Relaxed crystal structures

RbSnCl3 (R3c), relaxed in HSEsol:
{"group": "R3c", "cell": {"a": 8.065, "c": 17.61}, "sites": [["Rb", "6a", 0, 0, 0], ["Sn", "6a", 0, 0, 0.2368], ["Cl", "18b", 0.0988, 0.3912, 0.3177]]}

CsScCl3 (P63/mmc), relaxed in HSEsol:
{"group": "P6_3/mmc", "cell": {"a": 7.409, "c": 5.951}, "sites": [["Cs", "2c", "1/3", "2/3", 0.25], ["Sc", "2a", 0, 0, 0], ["Cl", "6h", 0.8373, 0.6746, 0.25]]}

KAgCl3 (I4/m), relaxed in HSEsol:
{"group": "I4/m", "cell": {"a": 6.968, "c": 10.391}, "sites": [["K", "4d", 0, 0.5, 0.25], ["Ag", "2a", 0, 0, 0], ["Ag", "2b", 0, 0, 0.5], ["Cl", "8h", 0.2823, 0.1971, 0], ["Cl", "4e", 0, 0, 0.2687]]}

YScCl3 (C2/m), relaxed in HSEsol:
{"group": "C2/m", "cell": {"a": 15.994, "b": 3.602, "c": 10.337, "beta": 122.29}, "sites": [["Y", "4i", 0.1357, 0.5, 0.2857], ["Sc", "4i", 0.0764, 0, 0.9598], ["Cl", "4i", 0.213, 0.5, 0.1132], ["Cl", "4i", 0.9557, 0.5, 0.2425], ["Cl", "4i", 0.1622, 0, 0.5071]]}

LaYCl3 (C2/m), relaxed in HSEsol:
{"group": "C2/m", "cell": {"a": 15.162, "b": 3.935, "c": 10.561, "beta": 117.41}, "sites": [["La", "4i", 0.1404, 0.5, 0.2923], ["Y", "4i", 0.0909, 0, 0.9519], ["Cl", "4i", 0.2288, 0.5, 0.1091], ["Cl", "4i", 0.9415, 0.5, 0.2438], ["Cl", "4i", 0.151, 0, 0.5066]]}

YScCl3 (C2/m), relaxed in HSEsol:
{"group": "C2/m", "cell": {"a": 14.904, "b": 3.683, "c": 9.719, "beta": 119.08}, "sites": [["Sc", "4i", 0.1374, 0.5, 0.2935], ["Y", "4i", 0.0872, 0, 0.9487], ["Cl", "4i", 0.2303, 0.5, 0.1261], ["Cl", "4i", 0.9613, 0.5, 0.2769], ["Cl", "4i", 0.1625, 0, 0.5027]]}

LaYCl3 (C2/m), relaxed in HSEsol:
{"group": "C2/m", "cell": {"a": 15.481, "b": 3.975, "c": 10.2, "beta": 117.78}, "sites": [["Y", "4i", 0.1405, 0.5, 0.2981], ["La", "4i", 0.0918, 0, 0.9435], ["Cl", "4i", 0.2336, 0.5, 0.1278], ["Cl", "4i", 0.9641, 0.5, 0.2841], ["Cl", "4i", 0.1634, 0, 0.5052]]}

LuYCl3 (C2/m), relaxed in HSEsol:
{"group": "C2/m", "cell": {"a": 15.109, "b": 3.746, "c": 10.007, "beta": 119.34}, "sites": [["Lu", "4i", 0.1369, 0.5, 0.2894], ["Y", "4i", 0.0877, 0, 0.9509], ["Cl", "4i", 0.2308, 0.5, 0.1213], ["Cl", "4i", 0.9568, 0.5, 0.2692], ["Cl", "4i", 0.1617, 0, 0.5076]]}

LuScCl3 (C2/m), relaxed in HSEsol:
{"group": "C2/m", "cell": {"a": 15.166, "b": 3.605, "c": 9.773, "beta": 120.51}, "sites": [["Sc", "4i", 0.1359, 0.5, 0.2899], ["Lu", "4i", 0.0827, 0, 0.9527], ["Cl", "4i", 0.2254, 0.5, 0.1233], ["Cl", "4i", 0.9602, 0.5, 0.2692], ["Cl", "4i", 0.1632, 0, 0.5031]]}

LuScCl3 (C2/m), relaxed in HSEsol:
{"group": "C2/m", "cell": {"a": 16.091, "b": 3.55, "c": 10.26, "beta": 123.14}, "sites": [["Lu", "4i", 0.1348, 0.5, 0.2837], ["Sc", "4i", 0.0749, 0, 0.9601], ["Cl", "4i", 0.2128, 0.5, 0.1157], ["Cl", "4i", 0.96, 0.5, 0.2476], ["Cl", "4i", 0.1649, 0, 0.507]]}

LuScCl3 (C2/m), relaxed in HSEsol:
{"group": "C2/m", "cell": {"a": 17.858, "b": 3.542, "c": 9.904, "beta": 119.87}, "sites": [["Lu", "4i", 0.1432, 0.5, 0.0121], ["Sc", "4i", 0.9565, 0, 0.8294], ["Cl", "4i", 0.0182, 0.5, 0.7199], ["Cl", "4i", 0.1652, 0.5, 0.2956], ["Cl", "4i", 0.2759, 0, 0.1597]]}
